Relaxed point defects in OC35Al2Si34 (Pm)

Each is one defect in a periodic cell, named by the atoms that it adds and removes. Nearby atoms may have rearranged, and its site needn't be the most stable one. Unless it was free, the lattice is the bulk crystal's, which may come from another functional.

Si in place of one O atom (Al4C70OSi69, charge +3, atomic moments summing to 0.5 μB), relaxed in r2SCAN:
144
Lattice="-10.6908 0 0.0042 -5.3454 9.259 0.0021 0.0059 0 -15.1128" pbc="T T T"
C -8.028 1.539 -15.063
C -2.677 1.615 -15.069
C -5.358 3.029 -15.108
C -10.73 3.182 -15.094
C -5.382 6.079 -15.097
C -10.71 6.233 -15.103
C -8.03 7.64 -15.068
C -13.384 7.721 -15.059
Si -9.121 0.007 -14.593
Si -2.695 1.576 -13.188
Si -10.715 3.126 -13.189
Si -5.351 3.101 -13.196
Si -8.029 4.644 -13.206
Si -2.684 4.617 -13.208
Si -5.368 6.134 -13.193
Si -10.7 6.161 -13.192
Si -8.041 7.684 -13.188
Al -5.314 0.001 -13.133
Si -7.96 1.672 -13.128
Si -13.309 7.59 -13.126
Al -0.171 0.001 -12.85
C -8.858 0.002 -12.715
C -3.471 0 -12.587
C -6.249 1.61 -12.578
C -11.647 1.676 -12.553
C -8.94 3.117 -12.573
C -3.594 3.104 -12.582
C -11.602 4.644 -12.588
C -6.256 4.616 -12.592
C -3.594 6.142 -12.575
C -8.94 6.155 -12.58
C -6.303 7.583 -12.559
C -11.596 7.652 -12.576
Si -3.559 0.001 -10.708
Si -6.241 1.561 -10.692
Si -0.928 1.583 -10.669
Si -8.924 3.106 -10.677
Si -3.585 3.097 -10.691
Si -11.601 4.637 -10.687
Si -6.255 4.625 -10.69
Si -8.931 6.165 -10.689
Si -3.578 6.155 -10.68
Si -11.587 7.701 -10.69
Si -6.273 7.677 -10.669
Si -8.928 0 -10.647
C -7.142 0.001 -10.105
C -1.781 0 -10.077
C -9.816 1.546 -10.092
C -4.463 1.542 -10.083
C -7.145 3.088 -10.065
C -1.81 3.107 -10.056
C -9.822 4.63 -10.066
C -4.477 4.63 -10.068
C -12.49 6.174 -10.063
C -7.156 6.153 -10.055
C -9.809 7.719 -10.081
C -4.471 7.713 -10.093
Si -7.141 0.001 -8.187
Si -1.789 0.001 -8.186
Si -9.811 1.543 -8.179
Si -4.463 1.545 -8.194
Si -7.137 3.089 -8.178
Si -1.798 3.094 -8.176
Si -9.811 4.631 -8.182
Si -4.466 4.629 -8.184
Si -12.482 6.171 -8.176
Si -7.143 6.166 -8.175
Si -9.808 7.716 -8.192
Si -4.465 7.718 -8.18
C -5.357 0 -7.579
C -0.008 0.001 -7.567
C -8.03 1.542 -7.564
C -2.683 1.543 -7.566
C -10.7 3.088 -7.565
C -5.353 3.088 -7.567
C -8.031 4.627 -7.551
C -2.686 4.633 -7.553
C -10.698 6.172 -7.565
C -5.355 6.172 -7.568
C -13.375 7.717 -7.561
C -8.028 7.716 -7.565
Si -5.352 0 -5.694
Si -0.008 0.001 -5.685
Si -8.023 1.543 -5.68
Si -2.677 1.544 -5.687
Si -10.695 3.09 -5.684
Si -5.347 3.09 -5.69
Si -8.02 4.632 -5.676
Si -2.675 4.628 -5.678
Si -10.692 6.17 -5.688
Si -5.35 6.171 -5.687
Si -13.368 7.717 -5.677
Si -8.021 7.716 -5.686
C -3.571 0 -5.06
C -11.582 1.553 -5.059
C -6.233 1.552 -5.069
C -3.568 6.17 -5.051
C -11.578 7.706 -5.066
C -6.236 7.707 -5.063
C -8.922 0 -5.043
C -8.913 3.089 -5.049
C -3.568 3.083 -5.047
C -11.584 4.631 -5.044
C -6.238 4.628 -5.046
C -8.913 6.176 -5.046
Si -8.892 0 -3.171
Si -3.545 -0.001 -3.189
Si -6.233 1.544 -3.205
Si -0.903 1.55 -3.195
Si -8.899 3.112 -3.185
Si -3.555 3.089 -3.177
Si -11.581 4.63 -3.169
Si -6.235 4.63 -3.171
Si -3.555 6.148 -3.188
Si -8.901 6.171 -3.176
Si -11.579 7.714 -3.202
Si -6.248 7.71 -3.195
C -7.1 -0.001 -2.634
C -1.747 -0.001 -2.615
C -4.452 1.528 -2.524
C -9.803 1.554 -2.542
C -12.473 3.09 -2.521
C -7.128 3.075 -2.528
C -9.802 4.64 -2.524
C -4.455 4.619 -2.526
C -12.475 6.183 -2.526
C -7.127 6.169 -2.524
C -9.798 7.728 -2.521
C -4.457 7.704 -2.548
Al -6.968 0.001 -0.751
Si -4.371 1.626 -0.681
Si -9.802 1.812 -0.728
Si -7.125 3.101 -0.662
Si -12.474 6.157 -0.659
Si -4.463 7.452 -0.734
Si -9.719 7.631 -0.679
Al -7.258 9.254 -0.699
Si -1.808 3.124 -0.644
Si -4.459 4.582 -0.649
Si -9.805 4.678 -0.648
Si -7.152 6.135 -0.644
O -5.215 0 -0.078
C -8.038 4.602 0.002
C -2.693 4.656 0

Si in place of one O atom (Al4C70OSi69, charge +1, atomic moments summing to 0.5 μB), loosely relaxed in r2SCAN:
144
Lattice="-10.6908 0 0.0042 -5.3454 9.259 0.0021 0.0059 0 -15.1128" pbc="T T T"
C -2.679 1.616 -15.063
C -5.344 6.071 -15.109
C -13.287 7.608 -15.105
C -8.031 7.643 -15.061
Si -10.154 0.007 -14.672
Si -8.004 1.618 -13.256
Al -5.332 0.001 -13.166
Si -2.705 1.587 -13.19
Si -10.708 3.132 -13.205
Si -5.371 3.089 -13.21
Si -8.036 4.635 -13.222
Si -2.689 4.626 -13.223
Si -5.364 6.125 -13.204
Si -10.718 6.172 -13.207
Si -13.353 7.642 -13.25
Si -8.051 7.672 -13.188
C -8.944 0 -12.815
C -3.479 0 -12.59
C -6.282 1.597 -12.597
C -8.939 3.101 -12.591
C -3.611 3.111 -12.579
C -11.61 4.647 -12.591
C -6.265 4.61 -12.593
C -8.958 6.148 -12.577
C -3.593 6.158 -12.591
C -11.628 7.662 -12.594
Al -5.604 9.253 -12.559
C -0.99 1.722 -12.511
C -6.338 7.53 -12.504
Si -8.946 0.001 -10.701
Si -3.57 0 -10.72
Si -6.257 1.556 -10.729
Si -8.926 3.099 -10.709
Si -3.601 3.101 -10.698
Si -11.609 4.643 -10.699
Si -6.264 4.616 -10.7
Si -8.946 6.158 -10.696
Si -3.581 6.161 -10.71
Si -11.603 7.704 -10.726
Si -0.948 1.625 -10.642
Si -6.295 7.631 -10.639
C -7.159 0 -10.124
C -9.826 1.549 -10.09
C -4.474 1.541 -10.088
C -7.151 3.081 -10.069
C -9.83 4.621 -10.068
C -4.485 4.637 -10.07
C -12.496 6.177 -10.068
C -9.82 7.718 -10.086
C -4.481 7.709 -10.092
C -7.129 9.258 -10.078
C -1.831 3.129 -10.033
C -7.177 6.127 -10.029
Si -7.145 0.001 -8.204
Si -1.785 0 -8.184
Si -9.806 1.541 -8.183
Si -4.464 1.544 -8.2
Si -7.135 3.087 -8.186
Si -1.8 3.102 -8.165
Si -9.81 4.626 -8.186
Si -4.465 4.633 -8.188
Si -12.48 6.173 -8.184
Si -7.146 6.157 -8.162
Si -9.809 7.716 -8.198
Si -4.461 7.719 -8.186
C -5.357 0 -7.581
C -0.004 0 -7.565
C -8.025 1.541 -7.567
C -2.68 1.542 -7.563
C -10.698 3.084 -7.563
C -5.349 3.088 -7.567
C -10.695 6.17 -7.566
C -5.353 6.175 -7.565
C -13.37 7.718 -7.564
C -8.026 7.716 -7.561
C -8.03 4.621 -7.546
C -2.685 4.638 -7.549
Si -10.684 0.001 -5.673
Si -5.341 0.001 -5.687
Si -8.008 1.542 -5.677
Si -2.662 1.543 -5.677
Si -10.679 3.085 -5.678
Si -5.335 3.091 -5.684
Si -13.353 4.629 -5.669
Si -8.008 4.631 -5.671
Si -10.68 6.171 -5.682
Si -5.334 6.175 -5.681
Si -13.354 7.719 -5.674
Si -8.008 7.718 -5.675
C -3.556 0.001 -5.05
C -6.219 1.552 -5.062
C -8.895 3.091 -5.052
C -6.221 4.635 -5.051
C -14.24 6.17 -5.051
C -11.564 7.708 -5.06
C -6.221 7.71 -5.053
C -8.906 0.001 -5.045
C -11.566 1.55 -5.05
C -3.553 3.083 -5.045
C -11.567 4.626 -5.049
C -8.899 6.177 -5.043
Si -8.87 0.002 -3.158
Si -3.516 0.001 -3.166
Si -11.555 1.546 -3.164
Si -6.22 1.542 -3.18
Si -8.871 3.109 -3.18
Si -3.534 3.086 -3.165
Si -11.554 4.623 -3.167
Si -6.209 4.638 -3.169
Si -14.217 6.152 -3.18
Si -8.88 6.175 -3.163
Si -11.566 7.72 -3.179
Si -6.211 7.715 -3.168
C -7.086 0 -2.613
C -1.72 0.001 -2.58
C -4.431 1.529 -2.519
C -9.763 1.569 -2.544
C -12.449 3.084 -2.522
C -7.093 3.099 -2.541
C -9.774 4.641 -2.528
C -4.428 4.621 -2.529
C -12.44 6.162 -2.54
C -7.104 6.177 -2.525
C -15.111 7.692 -2.542
C -9.777 7.731 -2.517
Al -7.133 0.003 -0.683
Si -4.374 1.61 -0.668
Si -9.661 1.809 -0.694
Si -7.078 3.133 -0.658
Si -12.429 6.129 -0.657
Si -4.33 7.448 -0.699
Si -9.721 7.651 -0.665
Si -12.461 3.104 -0.632
Si -4.423 4.58 -0.641
Si -9.772 4.685 -0.64
Si -7.12 6.158 -0.634
Al -7.204 9.254 -0.624
O -5.209 0 -0.085
C -7.93 1.658 0.003
C -5.324 3.048 -0.002
C -10.693 3.19 0.003
C -13.347 4.626 -0.006
C -8.003 4.637 -0.008
C -10.674 6.219 0.001

Si in place of one O atom (Al4C70OSi69, charge -1, atomic moments summing to 0.5 μB), loosely relaxed in r2SCAN:
144
Lattice="-10.6908 0 0.0042 -5.3454 9.259 0.0021 0.0059 0 -15.1128" pbc="T T T"
C -2.76 1.638 -15.074
C -7.946 1.654 -15.088
C -13.291 7.603 -15.085
C -8.105 7.62 -15.072
Al -5.328 0.001 -13.166
Si -8.01 1.568 -13.221
Si -2.68 1.572 -13.199
Si -10.701 3.106 -13.212
Si -5.358 3.094 -13.21
Si -8.027 4.63 -13.223
Si -2.682 4.632 -13.225
Si -10.702 6.166 -13.207
Si -5.354 6.155 -13.214
Si -13.354 7.691 -13.218
Si -8.024 7.688 -13.196
Al -0.055 0.002 -12.885
C -8.805 0 -12.574
C -3.476 0 -12.591
C -6.259 1.609 -12.596
C -8.927 3.097 -12.592
C -3.589 3.109 -12.584
C -11.594 4.637 -12.599
C -6.249 4.622 -12.602
C -8.933 6.152 -12.582
C -3.58 6.163 -12.593
C -11.603 7.65 -12.593
C -11.644 1.672 -12.528
C -6.296 7.588 -12.53
Si -8.879 0 -10.709
Si -3.546 0.001 -10.726
Si -6.235 1.551 -10.728
Si -0.912 1.584 -10.691
Si -8.915 3.089 -10.714
Si -3.573 3.099 -10.708
Si -11.591 4.634 -10.71
Si -6.246 4.626 -10.713
Si -8.918 6.162 -10.706
Si -3.569 6.172 -10.715
Si -11.58 7.71 -10.725
Si -6.256 7.676 -10.689
C -7.107 0 -10.073
C -1.772 0 -10.075
C -9.8 1.542 -10.083
C -4.451 1.544 -10.088
C -7.133 3.085 -10.076
C -1.799 3.11 -10.052
C -9.81 4.625 -10.074
C -4.464 4.635 -10.076
C -12.477 6.174 -10.074
C -9.796 7.715 -10.085
C -4.455 7.716 -10.084
C -7.144 6.15 -10.05
Si -7.116 0.001 -8.201
Si -1.774 0 -8.2
Si -9.795 1.543 -8.202
Si -4.449 1.543 -8.206
Si -7.124 3.088 -8.198
Si -1.783 3.095 -8.189
Si -9.798 4.628 -8.198
Si -4.452 4.632 -8.2
Si -12.469 6.172 -8.196
Si -7.128 6.165 -8.187
Si -15.14 7.717 -8.199
Si -9.795 7.717 -8.203
C -10.685 0 -7.569
C -5.339 0 -7.572
C -8.012 1.542 -7.571
C -2.668 1.543 -7.569
C -10.686 3.086 -7.569
C -5.339 3.088 -7.57
C -8.016 4.629 -7.56
C -2.67 4.63 -7.562
C -10.684 6.171 -7.568
C -5.34 6.172 -7.571
C -13.357 7.717 -7.569
C -8.013 7.715 -7.566
Si -10.681 0.001 -5.687
Si -5.343 0.001 -5.693
Si -8.008 1.546 -5.689
Si -2.66 1.541 -5.688
Si -10.675 3.088 -5.69
Si -5.335 3.089 -5.687
Si -13.348 4.623 -5.684
Si -8.003 4.637 -5.686
Si -10.68 6.171 -5.685
Si -5.33 6.172 -5.692
Si -13.353 7.714 -5.687
Si -8.005 7.719 -5.685
C -8.903 0 -5.066
C -3.569 0 -5.072
C -11.565 1.551 -5.064
C -6.223 1.551 -5.064
C -8.889 3.101 -5.073
C -3.553 3.08 -5.05
C -11.567 4.624 -5.051
C -6.221 4.634 -5.053
C -14.234 6.158 -5.071
C -11.568 7.707 -5.062
C -6.219 7.708 -5.066
C -8.898 6.179 -5.048
Si -8.882 0 -3.178
Si -3.544 0 -3.197
Si -11.561 1.543 -3.174
Si -6.239 1.542 -3.177
Si -8.879 3.112 -3.199
Si -3.545 3.083 -3.165
Si -11.564 4.623 -3.162
Si -6.218 4.636 -3.164
Si -14.224 6.147 -3.198
Si -8.89 6.176 -3.162
Si -11.585 7.717 -3.175
Si -6.216 7.717 -3.176
C -7.104 0 -2.611
C -1.77 0 -2.646
C -9.757 1.586 -2.595
C -15.102 7.671 -2.595
C -4.453 1.528 -2.526
C -12.458 3.078 -2.527
C -7.108 3.099 -2.538
C -9.782 4.64 -2.534
C -4.436 4.618 -2.537
C -12.454 6.159 -2.536
C -7.113 6.181 -2.529
C -9.798 7.73 -2.523
Al -7.192 -0.001 -0.666
Al -2.059 -0.001 -0.7
Si -4.428 1.631 -0.662
Si -9.653 1.768 -0.713
Si -14.999 7.493 -0.713
Si -9.774 7.627 -0.66
Si -7.108 3.125 -0.635
Si -1.787 3.089 -0.633
Si -4.439 4.592 -0.637
Si -9.786 4.669 -0.636
Si -12.453 6.133 -0.633
Si -7.131 6.171 -0.63
O -5.242 -0.001 -0.088
Si -10.617 0 -0.022
C -5.358 3.07 -0.006
C -10.697 3.17 -0.008
C -8.015 4.64 -0.011
C -2.669 4.618 -0.013
C -5.349 6.09 -0.009
C -10.703 6.19 -0.003

Si in place of one Al atom (Al7C140O4Si137, charge +1), relaxed in r2SCAN:
288
Lattice="10.6908 -9.259 -0.0042 10.6908 9.259 -0.0042 -0.0059 0 15.1128" pbc="T T T"
C 10.672 -6.188 0.002
C 8.013 -4.629 -0.002
C 13.36 -4.629 -0.005
C 5.327 -3.063 0.001
C 10.672 -3.064 -0.001
C 16.019 -3.065 -0.003
C 2.651 -1.591 0.039
C 7.995 -1.59 0.034
C 13.34 -1.59 0.034
C 18.685 -1.591 0.031
O 0.094 0.003 0.02
C 2.65 1.591 0.039
C 7.995 1.59 0.034
C 13.34 1.59 0.034
C 18.684 1.591 0.031
C 5.327 3.063 0.001
C 10.672 3.064 -0.001
C 16.019 3.065 -0.003
C 8.013 4.629 -0.003
C 13.36 4.629 -0.005
C 10.672 6.188 0.002
Si 10.695 -6.162 1.901
Si 8.005 -4.629 1.898
Si 13.358 -4.62 1.897
Si 5.329 -3.091 1.911
Si 10.681 -3.098 1.909
Si 16.029 -3.088 1.907
Si 2.668 -1.578 1.909
Si 8.018 -1.561 1.914
Si 13.362 -1.559 1.914
Si 18.701 -1.548 1.9
Si 18.701 1.548 1.9
Si 2.668 1.578 1.908
Si 8.018 1.561 1.914
Si 13.362 1.559 1.914
Si 5.329 3.091 1.911
Si 10.681 3.098 1.909
Si 16.029 3.089 1.907
Si 8.005 4.63 1.898
Si 13.358 4.62 1.897
Si 10.695 6.163 1.901
Si 0.018 0.001 2.014
Al 5.363 0 1.962
Al 10.703 0 1.966
Al 16.043 0 1.963
C 9.816 -7.718 2.49
C 7.125 -6.17 2.529
C 12.457 -6.157 2.528
C 9.789 -4.648 2.512
C 15.142 -4.628 2.509
C 7.105 -3.099 2.526
C 12.454 -3.099 2.528
C 4.41 -1.602 2.52
C 9.77 -1.619 2.518
C 15.116 -1.613 2.518
C 1.785 0 2.506
C 7.211 0 2.525
C 12.556 0 2.527
C 17.902 0 2.526
C 4.411 1.602 2.52
C 9.77 1.619 2.518
C 15.116 1.613 2.518
C 7.105 3.099 2.526
C 12.454 3.099 2.528
C 9.789 4.649 2.511
C 15.142 4.628 2.509
C 7.126 6.171 2.529
C 12.457 6.157 2.528
C 9.816 7.719 2.49
Si 9.803 -7.718 4.417
Si 12.47 -6.163 4.414
Si 9.795 -4.631 4.407
Si 15.141 -4.626 4.405
Si 7.12 -3.092 4.409
Si 12.465 -3.088 4.41
Si 17.811 -3.085 4.407
Si 4.449 -1.553 4.398
Si 9.794 -1.552 4.395
Si 15.139 -1.55 4.395
Si 1.786 0 4.42
Si 7.139 0 4.394
Si 12.485 0 4.395
Si 17.827 0 4.398
Si 4.449 1.554 4.398
Si 9.794 1.553 4.395
Si 15.139 1.55 4.395
Si 7.12 3.093 4.409
Si 12.465 3.088 4.41
Si 17.811 3.086 4.407
Si 9.795 4.631 4.407
Si 15.141 4.626 4.405
Si 12.469 6.163 4.414
Si 9.803 7.718 4.417
C 11.583 -7.716 5.033
C 8.908 -6.178 5.03
C 14.249 -6.167 5.038
C 6.231 -4.634 5.039
C 11.574 -4.63 5.04
C 8.902 -3.095 5.038
C 14.248 -3.09 5.039
C 6.233 -1.544 5.025
C 11.579 -1.543 5.028
C 16.927 -1.541 5.027
C 3.563 0 5.026
C 8.915 0 5.033
C 14.261 0 5.035
C 19.608 0 5.037
C 6.233 1.544 5.025
C 11.579 1.543 5.028
C 16.927 1.541 5.027
C 8.902 3.095 5.038
C 14.248 3.09 5.039
C 6.232 4.634 5.039
C 11.574 4.631 5.04
C 8.908 6.179 5.03
C 14.249 6.168 5.038
C 11.583 7.716 5.033
Si 11.582 -7.715 6.925
Si 8.909 -6.176 6.924
Si 14.253 -6.169 6.922
Si 6.234 -4.631 6.921
Si 11.579 -4.629 6.922
Si 8.906 -3.089 6.921
Si 14.251 -3.087 6.921
Si 6.234 -1.543 6.912
Si 11.578 -1.542 6.913
Si 16.925 -1.541 6.914
Si 3.563 0 6.918
Si 8.91 0 6.913
Si 14.256 0 6.915
Si 19.602 0 6.924
Si 6.234 1.543 6.912
Si 11.578 1.542 6.913
Si 16.924 1.541 6.914
Si 8.906 3.089 6.92
Si 14.251 3.087 6.921
Si 6.234 4.632 6.921
Si 11.579 4.629 6.922
Si 8.91 6.176 6.924
Si 14.253 6.169 6.922
Si 11.582 7.715 6.925
C 5.346 -3.089 7.547
C 10.69 -3.088 7.546
C 16.036 -3.086 7.544
C 8.016 -1.544 7.545
C 13.361 -1.543 7.546
C 18.708 -1.542 7.548
C 5.343 0 7.542
C 10.689 0 7.545
C 16.036 0 7.546
C 8.016 1.544 7.545
C 13.361 1.543 7.546
C 18.708 1.542 7.548
C 5.346 3.089 7.547
C 10.69 3.089 7.546
C 16.036 3.087 7.544
C 10.692 -6.172 7.55
C 8.016 -4.634 7.553
C 13.36 -4.63 7.557
C 2.672 -1.543 7.553
C 0.001 0 7.557
C 2.672 1.544 7.553
C 8.017 4.634 7.553
C 13.36 4.63 7.557
C 10.692 6.173 7.55
Si 10.689 -6.171 9.434
Si 8.019 -4.631 9.439
Si 13.363 -4.629 9.44
Si 5.345 -3.089 9.429
Si 10.689 -3.087 9.428
Si 16.035 -3.087 9.426
Si 2.675 -1.542 9.438
Si 8.019 -1.543 9.429
Si 13.363 -1.542 9.429
Si 18.71 -1.543 9.433
Si -0.001 0 9.44
Si 5.343 0 9.426
Si 10.688 0 9.426
Si 16.034 0 9.427
Si 2.675 1.543 9.439
Si 8.019 1.543 9.429
Si 13.363 1.542 9.429
Si 18.71 1.543 9.433
Si 5.345 3.089 9.429
Si 10.689 3.088 9.428
Si 16.035 3.088 9.426
Si 8.019 4.631 9.439
Si 13.363 4.629 9.44
Si 10.689 6.171 9.434
C 9.805 -7.708 10.061
C 7.124 -6.175 10.073
C 12.469 -6.177 10.074
C 9.8 -4.629 10.069
C 15.146 -4.629 10.065
C 7.125 -3.085 10.069
C 12.469 -3.084 10.069
C 4.461 -1.551 10.057
C 9.804 -1.551 10.054
C 15.15 -1.551 10.052
C 1.776 0 10.07
C 7.12 0 10.057
C 12.465 0 10.059
C 17.813 0 10.06
C 4.461 1.552 10.057
C 9.804 1.551 10.054
C 15.15 1.551 10.052
C 7.125 3.085 10.069
C 12.469 3.084 10.069
C 9.8 4.63 10.069
C 15.146 4.63 10.065
C 7.124 6.175 10.073
C 12.469 6.177 10.073
C 9.806 7.708 10.061
Si 9.791 -7.719 11.942
Si 15.14 -4.628 11.95
Si 4.449 -1.54 11.938
Si 9.792 -1.539 11.935
Si 15.137 -1.538 11.933
Si 1.806 0 11.949
Si 7.149 0 11.938
Si 12.494 0 11.938
Si 17.84 0 11.94
Si 4.449 1.54 11.938
Si 9.792 1.539 11.935
Si 15.137 1.539 11.933
Si 15.141 4.628 11.95
Si 9.791 7.719 11.941
Si 7.128 -6.168 11.954
Si 12.475 -6.166 11.956
Si 9.794 -4.628 11.954
Si 7.13 -3.091 11.951
Si 12.475 -3.088 11.95
Si 7.13 3.091 11.951
Si 12.475 3.088 11.95
Si 9.794 4.628 11.954
Si 7.128 6.168 11.954
Si 12.476 6.166 11.955
C 3.584 0 12.511
C 8.927 0 12.506
C 14.274 0 12.506
C 19.622 0 12.512
C 11.576 -7.732 12.606
C 8.907 -6.174 12.591
C 6.231 -4.629 12.591
C 11.577 -4.629 12.59
C 3.562 -3.084 12.59
C 8.906 -3.084 12.588
C 14.252 -3.084 12.586
C 6.234 -1.531 12.594
C 11.578 -1.531 12.595
C 16.924 -1.531 12.592
C 6.234 1.532 12.594
C 11.578 1.531 12.595
C 16.924 1.531 12.592
C 3.562 3.084 12.59
C 8.907 3.084 12.588
C 14.252 3.084 12.585
C 6.231 4.629 12.591
C 11.577 4.629 12.59
C 8.906 6.174 12.59
C 11.576 7.732 12.606
Si 6.297 -1.616 14.448
Si 11.64 -1.614 14.449
Si 16.982 -1.617 14.444
Al 3.537 0 14.448
Al 8.878 0 14.447
Al 14.221 0 14.445
Al 19.56 0.001 14.45
Si 6.297 1.617 14.448
Si 11.641 1.614 14.449
Si 16.982 1.617 14.444
Si 11.646 -7.624 14.456
Si 8.882 -6.164 14.479
Si 14.233 -6.163 14.475
Si 6.232 -4.629 14.477
Si 11.579 -4.621 14.473
Si 8.884 -3.089 14.479
Si 14.229 -3.088 14.477
Si 8.884 3.089 14.479
Si 14.229 3.088 14.477
Si 6.232 4.629 14.476
Si 11.58 4.621 14.473
Si 8.882 6.165 14.479
Si 14.234 6.163 14.475
Si 11.648 7.621 14.454
O 5.445 0 15.028
O 10.79 0 15.028
O 16.138 0 15.026
